Relaxed surfaces of AsBi2 (Imma)

Miller indices refer to the conventional cell with roughly a = 4.2 Å, b = 18.3 Å, c = 4.9 Å. A slab's termination, or an adsorbate's site, needn't be the most stable one. Unless it was free, the lattice is the bulk crystal's, which may come from another functional.

A (010) slab (4 As and 8 Bi atoms), relaxed in r2SCAN+rVV10:
12
Lattice="4.1773 0 0 0 4.9795 0 0 0 29.4194" pbc="T T F"
Bi 0 0.192 7.287
Bi 2.089 2.298 7.287
As 2.089 2.939 10.036
As 0 4.53 10.036
Bi 0 0.18 13.122
Bi 2.089 2.309 13.122
Bi 2.089 2.67 16.297
Bi 0 4.799 16.297
As 0 0.449 19.384
As 2.089 2.04 19.384
Bi 2.089 2.681 22.132
Bi 0 4.788 22.132

A (031) slab (8 As and 16 Bi atoms), relaxed in r2SCAN+rVV10:
24
Lattice="4.1773 0 0 2.0886 11.7925 0 0 0 27.8322" pbc="T T F"
Bi 4.177 8.76 7.075
Bi 2.089 4.355 7.222
As 4.177 1.094 7.612
Bi 4.177 6.022 8.683
Bi 2.089 10.222 8.732
As 2.089 2.058 8.873
As 4.177 3.77 11.167
Bi 2.089 7.355 11.16
Bi 4.177 11.547 11.2
As 2.089 4.786 12.372
Bi 4.177 1.353 12.687
Bi 4.177 8.82 12.807
Bi 2.089 2.973 15.025
Bi 2.089 10.44 15.145
As 4.177 7.006 15.46
Bi 2.089 0.245 16.633
Bi 4.177 4.438 16.673
As 2.089 8.022 16.665
As 4.177 9.734 18.959
Bi 4.177 1.57 19.1
Bi 2.089 5.77 19.149
As 2.089 10.698 20.22
Bi 4.177 7.437 20.61
Bi 2.089 3.033 20.757

A (071) slab (10 As and 20 Bi atoms), relaxed in r2SCAN+rVV10:
30
Lattice="4.1773 0 0 2.0886 19.6727 0 0 0 27.5493" pbc="T T F"
Bi 4.177 7.332 7.213
Bi 2.089 9.291 7.985
As 2.089 4.385 8.824
As 4.177 5.758 9.56
Bi 4.177 11.986 9.648
Bi 4.177 0.616 9.914
Bi 2.089 13.887 10.665
As 2.089 8.722 10.841
Bi 2.089 2.515 10.978
As 4.177 10.088 11.645
Bi 4.177 16.589 11.679
Bi 4.177 5.148 12.483
Bi 2.089 18.595 12.522
Bi 2.089 7.099 13.303
As 2.089 13.318 13.499
As 4.177 14.82 14.05
Bi 2.089 1.367 14.246
Bi 4.177 9.543 15.027
Bi 4.177 3.318 15.066
Bi 2.089 11.55 15.871
As 2.089 18.05 15.904
Bi 2.089 5.951 16.571
As 4.177 19.417 16.708
Bi 4.177 14.252 16.885
Bi 4.177 7.85 17.635
Bi 2.089 16.153 17.901
As 4.177 2.708 17.989
As 2.089 4.081 18.726
Bi 4.177 18.848 19.565
Bi 4.177 1.134 20.337
